Relaxed structures: Co2Ga2Se5

Hydrostatic pressure was applied to Co2Ga2Se5. The atoms and the lattice relaxed at each pressure.

Co2Ga2Se5 (P-3m1), spin-polarized, unstable to distortion according to a learned potential, relaxed in rVV10 (our DFT code):
{"group": "P-3m1", "cell": {"a": 3.773, "c": 15.633}, "sites": [["Co", "2d", "1/3", "2/3", 0.0982], ["Ga", "2d", "1/3", "2/3", 0.6793], ["Se", "1a", 0, 0, 0], ["Se", "2d", "1/3", "2/3", 0.3973], ["Se", "2d", "1/3", "2/3", 0.8358]]}

Co2Ga2Se5 (P-3m1), spin-polarized, unstable to distortion according to a learned potential, relaxed in optB88-vdW (SIESTA):
{"group": "P-3m1", "cell": {"a": 3.775, "c": 15.74}, "sites": [["Co", "2d", "1/3", "2/3", 0.0961], ["Ga", "2d", "1/3", "2/3", 0.6808], ["Se", "1a", 0, 0, 0], ["Se", "2d", "1/3", "2/3", 0.3964], ["Se", "2d", "1/3", "2/3", 0.8371]]}

Co2Ga2Se5 (P-3m1), at 1.5 GPa, spin-polarized, relaxed in rVV10 (our DFT code):
{"group": "P-3m1", "cell": {"a": 3.745, "c": 15.418}, "sites": [["Co", "2d", "1/3", "2/3", 0.0989], ["Ga", "2d", "1/3", "2/3", 0.6763], ["Se", "1a", 0, 0, 0], ["Se", "2d", "1/3", "2/3", 0.4016], ["Se", "2d", "1/3", "2/3", 0.834]]}

Co2Ga2Se5 (P-3m1), at 1.5 GPa, spin-polarized, relaxed in r2SCAN+rVV10 (our DFT code):
{"group": "P-3m1", "cell": {"a": 3.683, "c": 15.226}, "sites": [["Co", "2d", "1/3", "2/3", 0.0975], ["Ga", "2d", "1/3", "2/3", 0.6785], ["Se", "1a", 0, 0, 0], ["Se", "2d", "1/3", "2/3", 0.398], ["Se", "2d", "1/3", "2/3", 0.8331]]}

Co2Ga2Se5 (P-3m1), at 1.5 GPa, spin-polarized, relaxed in optB88-vdW (SIESTA):
{"group": "P-3m1", "cell": {"a": 3.745, "c": 15.494}, "sites": [["Co", "2d", "1/3", "2/3", 0.0969], ["Ga", "2d", "1/3", "2/3", 0.6772], ["Se", "1a", 0, 0, 0], ["Se", "2d", "1/3", "2/3", 0.4015], ["Se", "2d", "1/3", "2/3", 0.8349]]}

Co2Ga2Se5 (P-3m1), at 3 GPa, spin-polarized, relaxed in rVV10 (our DFT code):
{"group": "P-3m1", "cell": {"a": 3.718, "c": 15.271}, "sites": [["Co", "2d", "1/3", "2/3", 0.0994], ["Ga", "2d", "1/3", "2/3", 0.6746], ["Se", "1a", 0, 0, 0], ["Se", "2d", "1/3", "2/3", 0.4042], ["Se", "2d", "1/3", "2/3", 0.8329]]}

Co2Ga2Se5 (P-3m1), at 3 GPa, spin-polarized, relaxed in r2SCAN+rVV10 (our DFT code):
{"group": "P-3m1", "cell": {"a": 3.66, "c": 15.072}, "sites": [["Co", "2d", "1/3", "2/3", 0.098], ["Ga", "2d", "1/3", "2/3", 0.6764], ["Se", "1a", 0, 0, 0], ["Se", "2d", "1/3", "2/3", 0.4011], ["Se", "2d", "1/3", "2/3", 0.8319]]}

Co2Ga2Se5 (P-3m1), at 3 GPa, spin-polarized, relaxed in optB88-vdW (SIESTA):
{"group": "P-3m1", "cell": {"a": 3.721, "c": 15.333}, "sites": [["Co", "2d", "1/3", "2/3", 0.0973], ["Ga", "2d", "1/3", "2/3", 0.6754], ["Se", "1a", 0, 0, 0], ["Se", "2d", "1/3", "2/3", 0.4041], ["Se", "2d", "1/3", "2/3", 0.8338]]}

Co2Ga2Se5 (P-3m1), at 4.5 GPa, spin-polarized, relaxed in rVV10 (our DFT code):
{"group": "P-3m1", "cell": {"a": 3.694, "c": 15.152}, "sites": [["Co", "2d", "1/3", "2/3", 0.0996], ["Ga", "2d", "1/3", "2/3", 0.6733], ["Se", "1a", 0, 0, 0], ["Se", "2d", "1/3", "2/3", 0.4062], ["Se", "2d", "1/3", "2/3", 0.8319]]}

Co2Ga2Se5 (P-3m1), at 4.5 GPa, spin-polarized, relaxed in r2SCAN+rVV10 (our DFT code):
{"group": "P-3m1", "cell": {"a": 3.639, "c": 14.955}, "sites": [["Co", "2d", "1/3", "2/3", 0.0984], ["Ga", "2d", "1/3", "2/3", 0.6749], ["Se", "1a", 0, 0, 0], ["Se", "2d", "1/3", "2/3", 0.4033], ["Se", "2d", "1/3", "2/3", 0.8309]]}

Co2Ga2Se5 (P-3m1), at 4.5 GPa, spin-polarized, relaxed in optB88-vdW (SIESTA):
{"group": "P-3m1", "cell": {"a": 3.695, "c": 15.225}, "sites": [["Co", "2d", "1/3", "2/3", 0.0978], ["Ga", "2d", "1/3", "2/3", 0.6741], ["Se", "1a", 0, 0, 0], ["Se", "2d", "1/3", "2/3", 0.4062], ["Se", "2d", "1/3", "2/3", 0.8328]]}
